Relaxed structures from a DFT study of these cases:
- MoCl5 adsorbed on a full inhibitor layer of 1,3-dimethylimidazol-2-ylidene (bound by IMe → C5H7N2* + ½ H2; 3.4 per nm²) on bare W(110)
- the reaction MoCl5 → MoCl4* + Cl* at a full inhibitor layer of 1,3-dimethylimidazol-2-ylidene (bound by IMe → C5H7N2* + ½ H2; 3.4 per nm²) on bare W(110)
- MoCl5 adsorbed on a full inhibitor layer of 1,3-dimethylimidazol-2-ylidene (bound by IMe → C5H7N2* + ½ H2; 3.4 per nm²), less one molecule per cell, on bare W(110)
- the reaction MoCl5 → MoCl4* + Cl* at a full inhibitor layer of 1,3-dimethylimidazol-2-ylidene (bound by IMe → C5H7N2* + ½ H2; 3.4 per nm²), less one molecule per cell, on bare W(110)

They can include metastable forms and reference structures, such as a clean host or a free molecule. Learned potentials proposed many of the starting structures, and made any amorphous part.

A slab (C20Cl5H28MoN8W84, net moment 0.4 μB), relaxed in r2SCAN+rVV10 with the first 42 atoms held:
146
Lattice="12.9382 0 0 -5.9863 11.47 0 0 0 25" pbc="T T F"
W 3.862 0.273 6
W 11.586 0.819 6
W 6.373 1.365 6
W 1.159 1.912 6
W 8.883 2.458 6
W 3.669 3.004 6
W -1.545 3.55 6
W 6.179 4.096 6
W 0.965 4.643 6
W 8.69 5.189 6
W 3.476 5.735 6
W -1.738 6.281 6
W 5.986 6.827 6
W 0.772 7.374 6
W 8.497 7.92 6
W 3.283 8.466 6
W -1.931 9.012 6
W 5.793 9.558 6
W 0.579 10.104 6
W -4.635 10.651 6
W 3.09 11.197 6
W 0 0 8.235
W 7.724 0.546 8.235
W 2.51 1.092 8.235
W 10.235 1.639 8.235
W 5.021 2.185 8.235
W -0.193 2.731 8.235
W 7.531 3.277 8.235
W 2.317 3.823 8.235
W 10.042 4.37 8.235
W 4.828 4.916 8.235
W -0.386 5.462 8.235
W 7.338 6.008 8.235
W 2.124 6.554 8.235
W -3.09 7.101 8.235
W 4.635 7.647 8.235
W -0.579 8.193 8.235
W 7.145 8.739 8.235
W 1.931 9.285 8.235
W -3.283 9.832 8.235
W 4.441 10.378 8.235
W -0.772 10.924 8.235
W 1.151 1.917 10.441
W 3.465 5.738 10.438
W -1.743 6.277 10.448
W 5.82 9.563 10.433
W 3.861 0.275 10.48
W 11.598 0.823 10.488
W 6.343 1.361 10.457
W 8.877 2.438 10.458
W 3.662 3.013 10.48
W -1.553 3.562 10.486
W 6.177 4.097 10.467
W 0.965 4.633 10.482
W 8.683 5.186 10.463
W 5.988 6.838 10.477
W 0.766 7.355 10.49
W 8.499 7.925 10.496
W 3.293 8.468 10.476
W -1.923 9.018 10.485
W 0.591 10.106 10.467
W -4.623 10.659 10.492
W 3.092 11.194 10.458
W 0.027 0.058 12.644
W 7.686 0.519 12.614
W 5.037 2.209 12.642
W 7.479 3.265 12.628
W 2.332 3.876 12.607
W 10.024 4.34 12.572
W 4.696 7.645 12.589
W -0.612 8.122 12.57
W 4.467 10.308 12.636
W 2.516 1.15 12.703
W 10.151 1.666 12.703
W -0.198 2.719 12.74
W 4.852 4.978 12.711
W 7.38 5.99 12.667
W 2.104 6.536 12.66
W -3.103 7.077 12.656
W 2.014 9.282 12.691
W -3.231 9.835 12.684
W -0.787 10.875 12.744
W -0.413 5.438 12.781
W 7.235 8.749 12.766
C 6.348 2.797 14.568
H 7.825 5.582 14.619
C 8.672 6.33 14.563
Mo 3.183 11.247 14.642
H 5.431 2.143 14.676
H -3.051 9.879 14.72
C -2.073 10.445 14.653
Cl 5.624 10.915 14.741
C 3.126 1.315 14.786
C 5.503 5.11 14.789
Cl 1.879 7.829 14.768
C -0.224 2.697 14.941
H 2 3.766 14.905
C -0.667 5.155 14.946
H 5.232 7.846 14.918
Cl 0.755 11.196 14.937
C 7.89 8.666 14.981
H 7.08 2.215 15.127
H 9.443 5.743 15.076
Cl 9.63 2.18 15.227
H -2.08 7.646 15.208
H -0.953 1.968 15.291
H 0.731 2.355 15.339
N 6.096 3.993 15.334
H -1.418 9.83 15.268
N 3.723 0.218 15.369
N 8.349 7.444 15.43
H -0.343 7.941 15.407
H -4.931 11.391 15.431
N -0.556 3.956 15.592
H 3.517 4.296 15.664
N 3.118 2.238 15.816
C 2.676 3.615 15.758
C -1.213 7.45 15.843
N 5.478 5.988 15.855
C 4.958 7.335 15.858
N -0.978 6.032 15.966
H 3.88 7.354 15.987
N 7.945 9.423 16.153
C -5.06 10.862 16.373
C 4.118 0.468 16.659
H 2.093 3.851 16.651
C 6.428 4.167 16.652
H 5.429 7.9 16.663
C 8.61 7.42 16.774
H -1.384 7.861 16.838
H 6.933 11.146 16.835
C 3.742 1.74 16.94
C -0.806 4.072 16.937
Cl 3.291 10.383 16.925
C 6.035 5.425 16.98
H -4.24 11.132 17.038
H 6.916 3.396 17.223
C -1.063 5.379 17.177
C 8.359 8.664 17.229
H 8.955 6.528 17.267
H -1.35 11.206 17.254
H -0.799 3.216 17.589
H 3.876 2.338 17.825
H 6.117 5.974 17.902
H -1.286 5.904 18.09
H -4.487 9.094 18.212
